Relaxed structures from a DFT study of AlMe3 adsorbed on bare tetragonal W2N(001), of the β-Mo2N type

They can include metastable forms and reference structures, such as a clean host or a free molecule. Learned potentials proposed many of the starting structures, and made any amorphous part.

A slab (1 Al, 3 C, 9 H, 32 N and 64 W atoms), relaxed in r2SCAN+rVV10 with the first 48 atoms held:
109
Lattice="12.1025 0 0 0 12.1025 0 0 0 27" pbc="T T F"
W 3.026 0 5
W 9.077 0 5
W 0 3.026 5
W 6.051 3.026 5
W 3.026 6.051 5
W 9.077 6.051 5
W 0 9.077 5
W 6.051 9.077 5
N 4.538 1.513 5.143
N 10.59 1.513 5.143
N 1.513 4.538 5.143
N 7.564 4.538 5.143
N 4.538 7.564 5.143
N 10.59 7.564 5.143
N 1.513 10.59 5.143
N 7.564 10.59 5.143
W 0 0 5.286
W 6.051 0 5.286
W 3.026 3.026 5.286
W 9.077 3.026 5.286
W 0 6.051 5.286
W 6.051 6.051 5.286
W 3.026 9.077 5.286
W 9.077 9.077 5.286
W 1.513 1.513 6.96
W 7.564 1.513 6.96
W 4.538 4.538 6.96
W 10.59 4.538 6.96
W 1.513 7.564 6.96
W 7.564 7.564 6.96
W 4.538 10.59 6.96
W 10.59 10.59 6.96
N 3.026 0 7.103
N 9.077 0 7.103
N 0 3.026 7.103
N 6.051 3.026 7.103
N 3.026 6.051 7.103
N 9.077 6.051 7.103
N 0 9.077 7.103
N 6.051 9.077 7.103
W 4.538 1.513 7.246
W 10.59 1.513 7.246
W 1.513 4.538 7.246
W 7.564 4.538 7.246
W 4.538 7.564 7.246
W 10.59 7.564 7.246
W 1.513 10.59 7.246
W 7.564 10.59 7.246
N 10.579 4.541 9.041
W 0.006 0.014 9.111
W 6.062 0.002 9.145
N 1.505 1.503 9.05
N 7.584 1.521 9.068
W 3.003 3.005 9.133
W 9.101 3.043 9.109
N 4.528 4.526 9.076
W 12.071 6.02 9.133
W 6.047 6.057 9.145
N 1.505 7.552 9.076
N 7.568 7.57 9.083
W 3.03 9.073 9.146
W 9.078 9.088 9.146
N 4.546 10.596 9.083
N 10.597 10.603 9.07
W 0.013 3.035 9.338
W 6.064 3.041 9.328
W 3.066 6.094 9.328
W 0.011 9.078 9.329
W 3.016 12.099 9.349
W 9.044 12.069 9.338
W 9.073 6.043 9.36
W 6.044 9.071 9.351
W 4.564 1.524 10.965
W 10.588 1.504 11.037
W 7.554 4.514 10.976
W 1.533 4.56 10.991
W 4.534 7.561 10.989
W 10.604 7.594 10.965
W 1.489 10.582 10.976
W 7.556 10.587 10.978
W 7.463 1.465 11.071
W 1.537 1.595 11.124
W 4.582 4.586 11.078
W 7.581 7.538 11.085
W 1.564 7.607 11.079
W 10.539 10.489 11.072
W 4.508 10.607 11.085
N 9.009 3.033 11.234
W 10.711 4.508 11.173
N 0.011 12.038 11.241
N 3.1 3.057 11.293
N 0.019 6.13 11.287
N 6.062 6.079 11.381
N 3.051 9.087 11.382
N 9.03 9.053 11.399
N 6.024 12.059 11.394
Al 11.941 2.897 12.755
H 2.139 1.4 13.219
C 10.434 1.366 13.344
H 9.347 1.407 13.448
C 10.728 4.529 13.529
H 10.773 0.355 13.583
C 1.382 2.056 13.726
H 10.929 5.593 13.652
H 9.71 4.308 13.856
H 10.771 1.96 14.214
H 2.012 2.836 14.162
H 11.365 4.096 14.337
H 1.003 1.393 14.507

A slab (1 Al, 3 C, 9 H, 32 N and 64 W atoms), relaxed in r2SCAN+rVV10 with the first 48 atoms held:
109
Lattice="12.1025 0 0 0 12.1025 0 0 0 27" pbc="T T F"
W 3.026 0 5
W 9.077 0 5
W 0 3.026 5
W 6.051 3.026 5
W 3.026 6.051 5
W 9.077 6.051 5
W 0 9.077 5
W 6.051 9.077 5
N 4.538 1.513 5.143
N 10.59 1.513 5.143
N 1.513 4.538 5.143
N 7.564 4.538 5.143
N 4.538 7.564 5.143
N 10.59 7.564 5.143
N 1.513 10.59 5.143
N 7.564 10.59 5.143
W 0 0 5.286
W 6.051 0 5.286
W 3.026 3.026 5.286
W 9.077 3.026 5.286
W 0 6.051 5.286
W 6.051 6.051 5.286
W 3.026 9.077 5.286
W 9.077 9.077 5.286
W 1.513 1.513 6.96
W 7.564 1.513 6.96
W 4.538 4.538 6.96
W 10.59 4.538 6.96
W 1.513 7.564 6.96
W 7.564 7.564 6.96
W 4.538 10.59 6.96
W 10.59 10.59 6.96
N 3.026 0 7.103
N 9.077 0 7.103
N 0 3.026 7.103
N 6.051 3.026 7.103
N 3.026 6.051 7.103
N 9.077 6.051 7.103
N 0 9.077 7.103
N 6.051 9.077 7.103
W 4.538 1.513 7.246
W 10.59 1.513 7.246
W 1.513 4.538 7.246
W 7.564 4.538 7.246
W 4.538 7.564 7.246
W 10.59 7.564 7.246
W 1.513 10.59 7.246
W 7.564 10.59 7.246
N 1.508 1.508 9.084
N 7.558 1.498 9.066
W 3.02 3.027 9.145
W 9.075 3.016 9.145
N 10.585 4.534 9.084
N 4.551 4.552 9.078
W 0.002 6.046 9.145
W 6.079 6.076 9.14
N 1.526 7.576 9.078
N 7.577 7.571 9.052
W 3.05 9.104 9.14
W 9.062 9.069 9.107
N 4.546 10.602 9.052
N 10.575 10.584 9.066
W 6.043 12.088 9.108
W 12.092 12.1 9.145
W 9.115 0.038 9.335
W 6.039 3.021 9.329
W 2.986 6.011 9.329
W 6.039 9.065 9.336
W 12.098 9.065 9.329
W 3.036 -0.001 9.354
W 0.005 3.03 9.351
W 9.076 6.061 9.354
W 4.564 1.519 10.976
W 10.599 1.522 10.979
W 1.514 4.54 10.987
W 7.552 4.515 10.969
W 4.503 7.529 10.979
W 10.596 7.59 10.975
W 1.489 10.578 10.969
W 7.577 10.602 11.03
W 1.539 1.495 11.086
W 7.612 1.61 11.069
W 4.484 4.49 11.08
W 10.572 4.564 11.086
W 1.465 7.51 11.079
W 7.454 7.556 11.134
W 4.531 10.48 11.135
W 10.687 10.638 11.069
N 6.04 0.061 11.237
N 9.138 9.065 11.235
N 6.013 5.974 11.302
N 2.948 9.039 11.301
N 0.024 0.041 11.393
N 2.996 3.01 11.38
N 9.118 3.05 11.393
N 12.087 6.022 11.38
Al 6.246 9.272 12.828
H 7.722 6.858 13.191
H 3.831 10.747 13.192
C 7.769 10.788 13.338
H 8.831 10.586 13.492
H 7.587 11.855 13.487
C 7.125 7.664 13.682
C 4.64 10.153 13.681
H 6.324 7.103 14.171
H 4.08 9.351 14.172
H 7.303 10.337 14.235
H 7.829 8.046 14.425
H 5.022 10.858 14.423

A slab (1 Al, 3 C, 9 H, 32 N and 64 W atoms), relaxed in r2SCAN+rVV10 with the first 48 atoms held:
109
Lattice="12.1025 0 0 0 12.1025 0 0 0 27" pbc="T T F"
W 3.026 0 5
W 9.077 0 5
W 0 3.026 5
W 6.051 3.026 5
W 3.026 6.051 5
W 9.077 6.051 5
W 0 9.077 5
W 6.051 9.077 5
N 4.538 1.513 5.143
N 10.59 1.513 5.143
N 1.513 4.538 5.143
N 7.564 4.538 5.143
N 4.538 7.564 5.143
N 10.59 7.564 5.143
N 1.513 10.59 5.143
N 7.564 10.59 5.143
W 0 0 5.286
W 6.051 0 5.286
W 3.026 3.026 5.286
W 9.077 3.026 5.286
W 0 6.051 5.286
W 6.051 6.051 5.286
W 3.026 9.077 5.286
W 9.077 9.077 5.286
W 1.513 1.513 6.96
W 7.564 1.513 6.96
W 4.538 4.538 6.96
W 10.59 4.538 6.96
W 1.513 7.564 6.96
W 7.564 7.564 6.96
W 4.538 10.59 6.96
W 10.59 10.59 6.96
N 3.026 0 7.103
N 9.077 0 7.103
N 0 3.026 7.103
N 6.051 3.026 7.103
N 3.026 6.051 7.103
N 9.077 6.051 7.103
N 0 9.077 7.103
N 6.051 9.077 7.103
W 4.538 1.513 7.246
W 10.59 1.513 7.246
W 1.513 4.538 7.246
W 7.564 4.538 7.246
W 4.538 7.564 7.246
W 10.59 7.564 7.246
W 1.513 10.59 7.246
W 7.564 10.59 7.246
W 12.087 0.017 9.038
N 1.489 1.499 9.076
N 7.572 1.508 9.065
W 9.075 3.028 9.111
N 4.521 4.525 9.087
N 10.593 4.53 9.065
W 0.005 6.046 9.139
W 6.05 6.052 9.139
N 1.508 7.564 9.075
N 7.577 7.582 9.086
W 3.037 9.066 9.127
N 4.539 10.595 9.075
N 10.603 10.614 9.075
W 6.057 12.098 9.14
W 2.995 2.994 9.176
W 9.108 9.108 9.176
W 3.046 0.032 9.344
W 6.045 3.031 9.331
W 3.027 6.046 9.341
W 9.07 6.057 9.33
W 6.057 9.075 9.341
W 12.071 9.057 9.342
W 0.036 3.051 9.361
W 9.053 12.066 9.364
W 1.557 10.543 10.928
W 4.572 1.515 10.988
W 10.555 1.547 11
W 7.571 4.533 10.969
W 1.518 4.559 10.994
W 10.587 7.529 10.986
W 4.54 7.562 10.969
W 7.542 10.584 10.995
W 7.514 1.515 11.064
W 1.625 1.599 11.139
W 4.577 4.573 11.087
W 10.589 4.591 11.064
W 7.53 7.526 11.087
W 1.504 7.582 11.076
W 10.508 10.469 11.138
W 4.521 10.598 11.077
N 0.049 12.047 11.136
N 9.049 3.054 11.274
N 3.104 3.1 11.385
N 0.014 6.058 11.362
N 6.051 6.052 11.383
N 9.002 8.998 11.386
N 3.049 9.053 11.354
N 6.045 12.09 11.364
Al 11.851 0.258 12.987
H 2.272 1.613 13.19
H 10.47 9.859 13.205
C 10.356 1.618 13.428
H 10.315 2.706 13.407
H 9.355 1.214 13.587
C 1.459 1.04 13.696
C 11.079 10.652 13.703
H 11.881 10.055 14.146
H 2.038 0.237 14.16
H 10.879 1.438 14.388
H 1.137 1.736 14.481
H 10.409 10.986 14.504

A slab (1 Al, 3 C, 9 H, 32 N and 64 W atoms), relaxed in rev-vdW-DF2 with the first 48 atoms held:
109
Lattice="12.1522 0 0 0 12.1522 0 0 0 27.1107" pbc="T T F"
W 3.038 0 5.021
W 9.114 0 5.021
W 0 3.038 5.021
W 6.076 3.038 5.021
W 3.038 6.076 5.021
W 9.114 6.076 5.021
W 0 9.114 5.021
W 6.076 9.114 5.021
N 4.557 1.519 5.164
N 10.633 1.519 5.164
N 1.519 4.557 5.164
N 7.595 4.557 5.164
N 4.557 7.595 5.164
N 10.633 7.595 5.164
N 1.519 10.633 5.164
N 7.595 10.633 5.164
W 0 0 5.308
W 6.076 0 5.308
W 3.038 3.038 5.308
W 9.114 3.038 5.308
W 0 6.076 5.308
W 6.076 6.076 5.308
W 3.038 9.114 5.308
W 9.114 9.114 5.308
W 1.519 1.519 6.989
W 7.595 1.519 6.989
W 4.557 4.557 6.989
W 10.633 4.557 6.989
W 1.519 7.595 6.989
W 7.595 7.595 6.989
W 4.557 10.633 6.989
W 10.633 10.633 6.989
N 3.038 0 7.132
N 9.114 0 7.132
N 0 3.038 7.132
N 6.076 3.038 7.132
N 3.038 6.076 7.132
N 9.114 6.076 7.132
N 0 9.114 7.132
N 6.076 9.114 7.132
W 4.557 1.519 7.276
W 10.633 1.519 7.276
W 1.519 4.557 7.276
W 7.595 4.557 7.276
W 4.557 7.595 7.276
W 10.633 7.595 7.276
W 1.519 10.633 7.276
W 7.595 10.633 7.276
N 1.523 1.522 9.123
N 7.602 1.534 9.115
N 4.572 4.564 9.115
N 10.637 4.553 9.075
N 1.514 7.59 9.114
N 7.592 7.599 9.074
N 4.56 10.637 9.123
N 10.629 10.628 9.114
W 6.075 0.007 9.183
W 3.045 3.036 9.183
W 9.132 3.063 9.171
W 6.101 6.093 9.171
W 12.131 6.055 9.16
W 3.031 9.118 9.184
W 9.093 9.093 9.159
W 0.004 12.145 9.184
W 9.123 0.006 9.374
W 6.053 3.015 9.38
W 12.142 3.036 9.399
W 3.044 6.085 9.374
W 9.127 6.089 9.382
W 6.073 9.104 9.399
W 0.04 9.154 9.368
W 3.033 12.147 9.393
W 4.558 1.52 11.037
W 10.618 1.499 11.039
W 1.551 4.569 11.025
W 4.537 7.581 11.039
W 7.607 10.665 11.025
W 7.553 1.433 11.128
W 1.496 1.537 11.137
W 4.472 4.516 11.128
W 7.595 4.557 11.11
W 1.548 7.633 11.13
W 10.626 7.588 11.068
W 1.515 10.629 11.051
W 4.575 10.611 11.137
W 10.671 10.663 11.13
W 10.609 4.622 11.218
W 7.66 7.571 11.218
N 9.119 2.965 11.307
N 0.061 6.079 11.31
N 6.003 6.081 11.307
N 9.117 9.176 11.309
N 0.022 0.003 11.417
N 3.021 3 11.433
N 3.04 9.136 11.417
N 6.038 12.134 11.433
Al 9.041 6.003 12.73
C 7.521 4.484 13.427
H 7.729 3.422 13.628
H 6.46 4.693 13.627
C 10.642 4.67 13.564
C 7.708 7.604 13.563
H 11.709 4.883 13.719
H 7.921 8.672 13.717
H 10.41 3.65 13.908
H 6.69 7.372 13.91
H 8.029 4.991 14.284
H 10.18 5.322 14.355
H 8.363 7.144 14.354

A slab (1 Al, 3 C, 9 H, 32 N and 64 W atoms), relaxed in vdW-DF2 with the first 48 atoms held:
109
Lattice="12.4571 0 0 0 12.4571 0 0 0 27.7911" pbc="T T F"
W 3.115 0 5.146
W 9.343 0 5.146
W 0 3.115 5.146
W 6.228 3.115 5.146
W 3.115 6.228 5.146
W 9.343 6.228 5.146
W 0 9.343 5.146
W 6.228 9.343 5.146
N 4.671 1.557 5.294
N 10.9 1.557 5.294
N 1.557 4.671 5.294
N 7.786 4.671 5.294
N 4.671 7.786 5.294
N 10.9 7.786 5.294
N 1.557 10.9 5.294
N 7.786 10.9 5.294
W 0 0 5.441
W 6.228 0 5.441
W 3.115 3.115 5.441
W 9.343 3.115 5.441
W 0 6.228 5.441
W 6.228 6.228 5.441
W 3.115 9.343 5.441
W 9.343 9.343 5.441
W 1.557 1.557 7.164
W 7.786 1.557 7.164
W 4.671 4.671 7.164
W 10.9 4.671 7.164
W 1.557 7.786 7.164
W 7.786 7.786 7.164
W 4.671 10.9 7.164
W 10.9 10.9 7.164
N 3.115 0 7.311
N 9.343 0 7.311
N 0 3.115 7.311
N 6.228 3.115 7.311
N 3.115 6.228 7.311
N 9.343 6.228 7.311
N 0 9.343 7.311
N 6.228 9.343 7.311
W 4.671 1.557 7.458
W 10.9 1.557 7.458
W 1.557 4.671 7.458
W 7.786 4.671 7.458
W 4.671 7.786 7.458
W 10.9 7.786 7.458
W 1.557 10.9 7.458
W 7.786 10.9 7.458
W 9.356 9.339 9.248
W 9.333 3.115 9.255
W 6.221 0.011 9.405
N 1.56 1.548 9.352
N 7.792 1.583 9.361
W 3.109 3.091 9.371
N 4.688 4.678 9.358
N 10.875 4.658 9.377
W 12.439 6.212 9.436
W 6.252 6.265 9.449
N 1.546 7.787 9.357
N 7.815 7.797 9.358
W 3.112 9.366 9.369
N 4.673 10.913 9.351
N 10.893 10.881 9.36
W 0.008 12.435 9.411
W 3.129 6.241 9.636
W 9.344 0.003 9.653
W 0.017 3.116 9.681
W 6.183 3.062 9.668
W 9.379 6.256 9.704
W 6.186 9.325 9.679
W 0.05 9.399 9.666
W 3.1 12.446 9.681
W 4.642 1.607 11.332
W 10.81 1.597 11.28
W 1.69 4.619 11.296
W 4.557 7.828 11.314
W 1.576 10.848 11.347
W 7.864 10.858 11.27
W 7.636 1.336 11.437
W 1.5 1.537 11.428
N 9.33 3.038 11.436
W 7.885 4.572 11.413
W 4.661 4.682 11.419
W 1.553 7.77 11.421
W 10.779 7.869 11.361
N 9.34 9.399 11.44
W 4.706 10.912 11.426
W 11.023 11.077 11.441
W 11.124 4.854 11.567
W 7.593 7.633 11.565
N 3.128 3.067 11.7
N 6.046 6.207 11.709
N 0.173 6.269 11.713
N 3.094 9.376 11.692
N 0.054 0.061 11.771
N 6.148 12.371 11.779
Al 9.308 6.187 12.91
C 11.49 4.233 13.736
C 7.201 8.214 13.74
H 12.398 3.62 13.782
C 7.91 4.528 13.784
H 6.263 8.778 13.802
H 8.209 3.509 14.038
H 10.681 3.614 14.14
H 6.865 4.688 14.06
H 7.989 8.865 14.133
H 11.65 5.066 14.428
H 7.089 7.374 14.435
H 8.468 5.148 14.53

A slab (32 N and 64 W atoms), relaxed in vdW-DF2 with the first 48 atoms held:
96
Lattice="12.4571 0 0 0 12.4571 0 0 0 27.7911" pbc="T T F"
W 3.115 0 5.146
W 9.343 0 5.146
W 0 3.115 5.146
W 6.228 3.115 5.146
W 3.115 6.228 5.146
W 9.343 6.228 5.146
W 0 9.343 5.146
W 6.228 9.343 5.146
N 4.671 1.557 5.294
N 10.9 1.557 5.294
N 1.557 4.671 5.294
N 7.786 4.671 5.294
N 4.671 7.786 5.294
N 10.9 7.786 5.294
N 1.557 10.9 5.294
N 7.786 10.9 5.294
W 0 0 5.441
W 6.228 0 5.441
W 3.115 3.115 5.441
W 9.343 3.115 5.441
W 0 6.228 5.441
W 6.228 6.228 5.441
W 3.115 9.343 5.441
W 9.343 9.343 5.441
W 1.557 1.557 7.164
W 7.786 1.557 7.164
W 4.671 4.671 7.164
W 10.9 4.671 7.164
W 1.557 7.786 7.164
W 7.786 7.786 7.164
W 4.671 10.9 7.164
W 10.9 10.9 7.164
N 3.115 0 7.311
N 9.343 0 7.311
N 0 3.115 7.311
N 6.228 3.115 7.311
N 3.115 6.228 7.311
N 9.343 6.228 7.311
N 0 9.343 7.311
N 6.228 9.343 7.311
W 4.671 1.557 7.458
W 10.9 1.557 7.458
W 1.557 4.671 7.458
W 7.786 4.671 7.458
W 4.671 7.786 7.458
W 10.9 7.786 7.458
W 1.557 10.9 7.458
W 7.786 10.9 7.458
W 3.115 3.114 9.349
W 9.344 3.114 9.345
W 3.113 9.344 9.349
W 9.342 9.344 9.346
W 6.225 0.001 9.419
N 1.567 1.563 9.362
N 7.789 1.561 9.362
N 4.665 4.666 9.361
N 10.896 4.666 9.361
W 0.003 6.229 9.42
W 6.224 6.23 9.42
N 1.564 7.792 9.361
N 7.79 7.791 9.361
N 4.663 10.894 9.362
N 10.897 10.896 9.361
W 0.004 12.456 9.42
W 9.344 0.001 9.679
W 6.228 3.112 9.679
W 12.456 3.113 9.68
W 3.116 6.23 9.681
W 9.343 6.229 9.679
W 0.003 9.347 9.68
W 6.229 9.342 9.68
W 3.112 12.455 9.683
W 4.605 1.624 11.334
W 10.834 1.623 11.332
W 1.624 4.605 11.332
W 7.852 4.606 11.329
W 4.605 7.852 11.335
W 10.834 7.851 11.329
W 1.624 10.833 11.337
W 7.851 10.834 11.33
W 1.46 1.466 11.443
W 7.696 1.466 11.442
W 4.767 4.763 11.442
W 10.991 4.764 11.441
W 1.464 7.694 11.442
W 7.698 7.694 11.441
W 4.767 10.991 11.442
W 10.987 10.991 11.441
N 3.114 3.114 11.592
N 9.343 3.114 11.587
N 3.114 9.342 11.593
N 9.344 9.344 11.59
N 6.229 0.001 11.752
N -0.001 6.228 11.752
N 6.23 6.23 11.751
N 12.455 12.455 11.753
